Relaxed surfaces of MnMoO4 (P2/c)

Miller indices refer to the conventional cell with roughly a = 4.8 Å, b = 5.7 Å, c = 5.0 Å, beta = 90.6°. A slab's termination, or an adsorbate's site, needn't be the most stable one. Unless it was free, the lattice is the bulk crystal's, which may come from another functional.

A (110) slab (12 Mn, 12 Mo and 48 O atoms), relaxed in r2SCAN:
72
Lattice="4.9428 0 0 0.0907 14.8641 0 0 0 24.7226" pbc="T T F"
O 1.332 4.999 6.345
O 1.776 10.496 6.87
O 0.949 13.433 6.893
O 1.754 2.22 7.012
Mn 1.269 0.43 7.586
Mo 1.19 3.837 7.569
Mo 1.04 11.876 7.733
Mn 1.77 8.792 7.879
O 4.421 3.614 7.973
O 3.04 7.284 8.087
O 4.377 11.294 8.128
O 3.119 14.57 8.286
O 1.99 4.444 9.12
O 0.316 8.358 9.208
O 1.917 12.084 9.283
O 0.287 0.801 9.382
Mo 3.757 7.251 9.698
Mn 3.684 3.549 9.834
O 4.514 5.671 9.914
O 2.67 9.325 9.855
Mo 3.754 14.751 9.903
Mn 3.651 11.147 10.018
O 2.749 1.751 10.151
O 4.465 13.116 10.243
O 2.237 7.014 10.773
O 0.466 3.077 10.931
Mn 1.268 5.151 11.036
O 0.47 10.554 10.974
O 2.22 14.436 11.026
Mo 1.233 8.942 11.085
Mo 1.197 1.471 11.268
Mn 1.244 12.697 11.297
O 4.663 7.94 11.543
O 4.628 0.509 11.808
O 2.953 4.185 11.78
O 2.929 11.656 11.99
O 2.06 9.008 12.682
O 1.944 1.614 12.893
O 0.269 5.29 12.865
O 0.325 12.723 13.129
Mo 3.7 4.329 13.405
Mn 3.745 7.966 13.376
Mn 3.629 0.649 13.637
O 2.768 6.227 13.647
Mo 3.755 11.721 13.588
O 4.431 2.723 13.743
O 4.518 10.109 13.698
O 2.751 13.649 13.9
O 0.523 7.548 14.429
O 2.148 4.049 14.523
Mn 1.337 9.515 14.655
O 0.383 0.128 14.759
Mn 1.213 2.25 14.839
Mo 1.234 5.912 14.771
O 2.319 11.338 14.818
Mo 1.231 13.412 14.975
O 4.61 4.999 15.291
O 3.071 8.579 15.389
O 4.673 12.305 15.464
O 2.907 1.355 15.553
O 1.869 6.094 16.387
O 0.612 9.369 16.544
O 1.948 13.379 16.586
O 0.476 2.185 16.699
Mn 3.219 11.872 16.793
Mo 3.948 8.787 16.939
Mo 3.707 1.962 17.104
Mn 3.628 5.369 17.087
O 3.143 3.58 17.66
O 4.039 7.23 17.78
O 3.213 10.167 17.802
O 3.565 0.8 18.328

A (11-1) slab (16 Mn, 16 Mo and 64 O atoms), relaxed in r2SCAN:
96
Lattice="7.5643 0 0 1.164 12.0319 0 0 0 27.3551" pbc="T T F"
O 5.266 0.665 7.79
O 2.068 6.683 7.789
O 3.481 2.472 8.238
O 7.846 8.488 8.239
O 0.859 3.009 8.537
O 5.223 9.024 8.537
O 1.864 0.296 8.982
O 5.752 3.505 9.012
O 6.229 6.311 8.983
O 2.553 9.521 9.013
Mn 7.469 4.676 9.109
Mn 4.27 10.693 9.108
Mo 5.38 1.685 9.151
Mo 2.181 7.701 9.151
Mo 2.142 2.094 9.304
Mo 6.507 8.109 9.305
Mn 4.453 5.045 9.533
Mn 1.252 11.061 9.532
O 6.821 0.911 9.942
O 3.622 6.927 9.943
O 2.833 3.997 10.218
O 7.197 10.013 10.219
O 4.089 1.324 10.395
O 0.89 7.34 10.395
O 7.864 4.597 11.09
O 4.664 10.613 11.089
O 1.565 2.141 11.172
O 5.93 8.157 11.172
O 5.252 5.176 11.504
O 2.052 11.192 11.504
Mn 7.604 1.029 11.989
Mo 2.19 3.987 12.001
Mn 4.404 7.044 11.99
Mo 6.555 10.003 12
O 6.161 2.569 12.088
O 2.961 8.585 12.088
O 2.543 5.729 12.267
O 6.907 11.745 12.267
Mn 4.376 1.281 12.432
Mo 6.535 4.292 12.407
Mn 1.176 7.296 12.433
Mo 3.335 10.308 12.406
O 3.503 3.145 12.889
O 7.867 9.161 12.889
O 2.797 0.227 13.19
O 7.161 6.243 13.191
O 0.822 3.723 13.316
O 5.186 9.739 13.315
O 0.282 0.889 14.039
O 4.647 6.905 14.04
O 5.872 4.385 14.165
O 2.672 10.401 14.164
O 5.166 1.466 14.466
O 1.966 7.482 14.466
Mo 2.134 0.32 14.948
Mn 4.293 3.331 14.923
Mo 6.498 6.335 14.949
Mn 1.093 9.347 14.922
O 2.926 4.899 15.088
O 7.29 10.915 15.088
O 2.508 2.043 15.267
O 6.873 8.059 15.267
Mo 6.479 0.624 15.355
Mn 1.065 3.583 15.366
Mo 3.278 6.64 15.355
Mn 5.429 9.599 15.365
O 7.781 5.451 15.852
O 4.581 11.467 15.851
O 7.104 2.47 16.184
O 3.903 8.487 16.183
O 0.805 0.014 16.265
O 5.169 6.03 16.266
O 4.58 3.287 16.96
O 1.379 9.303 16.96
O 5.836 0.615 17.137
O 2.636 6.631 17.137
O 1.848 3.701 17.413
O 6.211 9.717 17.412
Mn 1.017 5.582 17.823
Mn 5.38 11.598 17.822
Mo 6.527 2.518 18.051
Mo 3.326 8.534 18.05
Mo 3.289 2.927 18.204
Mn 5.564 5.95 18.247
Mo 7.652 8.942 18.204
Mn 2.364 11.967 18.246
O 2.917 1.107 18.343
O 7.28 7.122 18.342
O 6.805 4.316 18.373
O 3.604 10.332 18.372
O 0.246 1.603 18.818
O 4.61 7.619 18.818
O 5.188 2.139 19.117
O 1.987 8.155 19.116
O 3.404 3.947 19.565
O 7.765 9.96 19.566
